Relaxed structures from a DFT study of Zr(CH3)Cp2 adsorbed on Si-terminated ZrSi2(021) (axes c < a < b)

They can include metastable forms and reference structures, such as a clean host or a free molecule. Learned potentials proposed many of the starting structures, and made any amorphous part.

A slab (C11H13Si60Zr31), relaxed in rev-vdW-DF2 with the first 50 atoms held:
115
Lattice="12.395 0 0 -1.3933 12.3164 0 0 0 27.5" pbc="T T F"
Si 7.082 2.377 6
Si 4.324 4.841 6
Si 1.566 7.304 6
Si 11.204 9.767 6
Si 8.446 12.23 6
Si 2.045 2.289 6.352
Si 11.682 4.753 6.352
Si 8.925 7.216 6.352
Si 6.167 9.679 6.352
Si 3.409 12.143 6.352
Zr 0.223 0.25 7.045
Zr 9.861 2.713 7.045
Zr 7.103 5.177 7.045
Zr 4.345 7.64 7.045
Zr 1.588 10.103 7.045
Zr 7.454 0.019 7.301
Zr 4.696 2.482 7.301
Zr 1.939 4.946 7.301
Zr -0.819 7.409 7.301
Zr 8.818 9.872 7.301
Si 2.875 0.443 7.993
Si 0.117 2.906 7.993
Si 9.754 5.369 7.993
Si 6.997 7.833 7.993
Si 4.239 10.296 7.993
Si 10.233 0.355 8.345
Si 7.476 2.818 8.345
Si 4.718 5.282 8.345
Si 1.96 7.745 8.345
Si -0.797 10.208 8.345
Si 5.992 1.158 9.291
Si 3.235 3.621 9.291
Si 0.477 6.085 9.291
Si 10.114 8.548 9.291
Si 7.357 11.011 9.291
Si 0.956 1.07 9.642
Si 10.593 3.533 9.642
Si 7.835 5.997 9.642
Si 5.078 8.46 9.642
Si 2.32 10.923 9.642
Zr 8.771 1.494 10.335
Zr 6.014 3.957 10.335
Zr 3.256 6.421 10.335
Zr 0.499 8.884 10.335
Zr 10.136 11.347 10.335
Zr 3.607 1.263 10.591
Zr 0.849 3.726 10.591
Zr 10.487 6.189 10.591
Zr 7.729 8.653 10.591
Zr 4.971 11.116 10.591
Si 8.67 4.163 11.249
Si 11.432 1.696 11.27
Si 5.912 6.633 11.272
Si 3.171 9.083 11.271
Si 0.402 11.549 11.254
Si 6.39 1.623 11.652
Si 3.645 4.088 11.661
Si 0.896 6.546 11.661
Si 10.53 8.997 11.654
Si 7.749 11.446 11.665
Si 2.178 2.447 12.592
Si 11.827 4.906 12.59
Si 9.049 7.345 12.562
Si 3.522 12.281 12.562
Si 6.333 9.859 12.708
Si 9.452 2.289 13.004
Si 6.704 4.759 12.994
Si 3.96 7.207 13.014
Si 1.226 9.661 12.988
Si 10.848 12.121 13.029
Zr 7.58 0.243 13.639
Zr 4.87 2.682 13.642
Zr -0.64 7.605 13.639
Zr 2.116 5.146 13.656
Zr 9.035 10.024 13.652
Zr 2.511 0.05 13.83
Zr -0.226 2.527 13.83
Zr 9.405 4.96 13.822
Zr 6.639 7.454 13.87
Zr 3.907 9.9 13.868
Si 10.26 0.422 14.491
Si 7.59 3.037 14.489
Si 4.881 5.455 14.532
Si 2.116 7.93 14.532
Si -0.581 10.337 14.483
Si 5.044 0.149 14.882
Si 2.343 2.621 14.929
Si -0.421 5.092 14.928
Si 9.209 7.47 14.882
Si 6.492 10.018 15.142
C 10.927 1.376 16.071
H 12.039 1.382 16.134
H 10.535 2.41 16.071
H 10.047 9.379 16.181
H 6.947 1.415 16.329
H 10.68 1.029 17.12
C 9.698 9.866 17.086
Zr 7.891 11.648 17.103
C 7.316 0.89 17.204
H 4.705 11.324 17.227
H -1.263 11.552 17.256
C 10.297 10.996 17.679
C 5.462 11.951 17.69
H 8.029 8.528 17.752
C 8.649 9.404 17.93
H 8.769 2.365 18.042
C 8.261 1.406 18.13
C 9.627 11.253 18.902
C 6.119 11.701 18.916
C 8.635 10.246 19.07
C 8.38 0.48 19.191
H 5.954 10.834 19.548
H 9.872 12.039 19.612
H 7.995 10.131 19.938
H 9.012 0.591 20.068

A slab (C11H13Si60Zr31), relaxed in rev-vdW-DF2 with the first 50 atoms held:
115
Lattice="12.395 0 0 -1.3933 12.3164 0 0 0 27.5" pbc="T T F"
Si 7.082 2.377 6
Si 4.324 4.841 6
Si 1.566 7.304 6
Si 11.204 9.767 6
Si 8.446 12.23 6
Si 2.045 2.289 6.352
Si 11.682 4.753 6.352
Si 8.925 7.216 6.352
Si 6.167 9.679 6.352
Si 3.409 12.143 6.352
Zr 0.223 0.25 7.045
Zr 9.861 2.713 7.045
Zr 7.103 5.177 7.045
Zr 4.345 7.64 7.045
Zr 1.588 10.103 7.045
Zr 7.454 0.019 7.301
Zr 4.696 2.482 7.301
Zr 1.939 4.946 7.301
Zr -0.819 7.409 7.301
Zr 8.818 9.872 7.301
Si 2.875 0.443 7.993
Si 0.117 2.906 7.993
Si 9.754 5.369 7.993
Si 6.997 7.833 7.993
Si 4.239 10.296 7.993
Si 10.233 0.355 8.345
Si 7.476 2.818 8.345
Si 4.718 5.282 8.345
Si 1.96 7.745 8.345
Si -0.797 10.208 8.345
Si 5.992 1.158 9.291
Si 3.235 3.621 9.291
Si 0.477 6.085 9.291
Si 10.114 8.548 9.291
Si 7.357 11.011 9.291
Si 0.956 1.07 9.642
Si 10.593 3.533 9.642
Si 7.835 5.997 9.642
Si 5.078 8.46 9.642
Si 2.32 10.923 9.642
Zr 8.771 1.494 10.335
Zr 6.014 3.957 10.335
Zr 3.256 6.421 10.335
Zr 0.499 8.884 10.335
Zr 10.136 11.347 10.335
Zr 3.607 1.263 10.591
Zr 0.849 3.726 10.591
Zr 10.487 6.189 10.591
Zr 7.729 8.653 10.591
Zr 4.971 11.116 10.591
Si 8.689 4.167 11.248
Si 11.451 1.693 11.269
Si 5.909 6.634 11.257
Si 3.154 9.083 11.274
Si 0.4 11.546 11.269
Si 6.382 1.591 11.637
Si 3.632 4.075 11.652
Si 0.884 6.534 11.674
Si 10.524 9.007 11.653
Si 7.764 11.46 11.652
Si 2.157 2.43 12.581
Si 9.046 7.351 12.557
Si 6.294 9.82 12.589
Si 3.536 12.285 12.599
Si 11.818 4.888 12.656
Si 9.506 2.285 13.001
Si 6.697 4.776 13.008
Si 3.955 7.2 13.024
Si 1.198 9.668 13.016
Si 10.847 12.122 13.026
Zr 7.627 0.195 13.631
Zr 4.866 2.685 13.626
Zr -0.648 7.623 13.632
Zr 8.991 10.059 13.634
Zr 2.134 5.138 13.652
Zr 9.417 4.986 13.842
Zr 6.645 7.44 13.847
Zr 2.523 0.052 13.857
Zr -0.242 2.51 13.884
Zr 3.882 9.9 13.866
Si 10.329 0.46 14.443
Si 7.587 2.928 14.383
Si 2.1 7.911 14.54
Si -0.644 10.367 14.541
Si 4.868 5.45 14.553
Si 5.099 0.161 14.939
Si 2.391 2.623 14.9
Si 9.203 7.565 14.866
Si 6.458 10.01 14.925
Si -0.348 5.153 15.082
C 8.293 3.723 16.036
H 8.769 4.754 15.977
H -0.053 1.615 16.056
H 8.97 2.969 16.502
H 7.441 3.904 16.711
C 12.034 2.162 16.954
H 11.057 7.54 17.043
H 8.522 6.635 17.246
Zr 10.784 4.332 17.347
H 10.105 1.144 17.414
H 1.439 3.42 17.413
C 10.901 1.815 17.734
C 0.476 3.023 17.725
C 10.681 6.842 17.787
C 9.356 6.355 17.886
C 11.44 6.259 18.834
C 11.026 2.453 18.991
C -0.143 3.181 18.989
C 9.286 5.468 19.001
H 0.102 6.435 19.022
H 8.394 4.96 19.361
C 10.566 5.446 19.606
H 10.32 2.381 19.814
H 0.267 3.75 19.819
H 10.829 4.893 20.502

A slab (C11H13Si60Zr31), relaxed in rev-vdW-DF2 with the first 50 atoms held:
115
Lattice="12.395 0 0 -1.3933 12.3164 0 0 0 27.5" pbc="T T F"
Si 7.082 2.377 6
Si 4.324 4.841 6
Si 1.566 7.304 6
Si 11.204 9.767 6
Si 8.446 12.23 6
Si 2.045 2.289 6.352
Si 11.682 4.753 6.352
Si 8.925 7.216 6.352
Si 6.167 9.679 6.352
Si 3.409 12.143 6.352
Zr 0.223 0.25 7.045
Zr 9.861 2.713 7.045
Zr 7.103 5.177 7.045
Zr 4.345 7.64 7.045
Zr 1.588 10.103 7.045
Zr 7.454 0.019 7.301
Zr 4.696 2.482 7.301
Zr 1.939 4.946 7.301
Zr -0.819 7.409 7.301
Zr 8.818 9.872 7.301
Si 2.875 0.443 7.993
Si 0.117 2.906 7.993
Si 9.754 5.369 7.993
Si 6.997 7.833 7.993
Si 4.239 10.296 7.993
Si 10.233 0.355 8.345
Si 7.476 2.818 8.345
Si 4.718 5.282 8.345
Si 1.96 7.745 8.345
Si -0.797 10.208 8.345
Si 5.992 1.158 9.291
Si 3.235 3.621 9.291
Si 0.477 6.085 9.291
Si 10.114 8.548 9.291
Si 7.357 11.011 9.291
Si 0.956 1.07 9.642
Si 10.593 3.533 9.642
Si 7.835 5.997 9.642
Si 5.078 8.46 9.642
Si 2.32 10.923 9.642
Zr 8.771 1.494 10.335
Zr 6.014 3.957 10.335
Zr 3.256 6.421 10.335
Zr 0.499 8.884 10.335
Zr 10.136 11.347 10.335
Zr 3.607 1.263 10.591
Zr 0.849 3.726 10.591
Zr 10.487 6.189 10.591
Zr 7.729 8.653 10.591
Zr 4.971 11.116 10.591
Si 11.432 1.694 11.267
Si 8.676 4.169 11.256
Si 5.926 6.624 11.276
Si 3.16 9.087 11.263
Si 0.4 11.55 11.27
Si 6.402 1.623 11.652
Si 3.644 4.083 11.658
Si 0.889 6.547 11.659
Si 10.514 9.002 11.668
Si 7.767 11.46 11.668
Si 2.184 2.442 12.596
Si 11.821 4.907 12.593
Si 9.049 7.37 12.609
Si 6.322 9.811 12.648
Si 3.546 12.305 12.599
Si 9.463 2.319 12.984
Si 6.736 4.74 12.997
Si 3.956 7.217 13.017
Si 1.205 9.669 13.007
Si 10.845 12.12 13.03
Zr 7.636 0.245 13.634
Zr 4.876 2.678 13.636
Zr 2.118 5.149 13.645
Zr -0.634 7.615 13.641
Zr 9.015 10.074 13.668
Zr 9.4 5.011 13.844
Zr 3.889 9.915 13.842
Zr 2.527 0.046 13.866
Zr -0.234 2.523 13.853
Zr 6.664 7.43 13.896
Si 10.336 0.569 14.438
Si 4.87 5.401 14.442
Si 7.641 3.008 14.535
Si 2.116 7.938 14.535
Si -0.616 10.337 14.518
Si 5.101 0.174 14.939
Si 2.344 2.62 14.931
Si -0.416 5.094 14.928
Si 6.426 10.093 15.015
Si 9.197 7.511 15.151
H 4.936 7.575 16.22
H 9.921 11.254 16.345
H 6.885 5.847 16.915
C 9.843 7.265 17.014
H 10.894 7.585 17.032
H 7.443 12.146 16.959
C 5.559 7.632 17.111
H 9.782 6.176 17.158
Zr 7.76 8.95 17.213
C 9.33 10.963 17.209
C 6.567 6.715 17.491
C 8.028 11.439 17.543
H 9.404 7.681 17.961
C 5.432 8.612 18.132
H 4.733 9.446 18.125
H 10.749 9.642 18.302
C 9.781 10.136 18.263
C 7.054 7.114 18.771
C 7.68 10.888 18.799
C 6.324 8.259 19.177
C 8.762 10.068 19.242
H 6.754 11.077 19.335
H 7.809 6.595 19.358
H 6.434 8.778 20.125
H 8.814 9.521 20.181
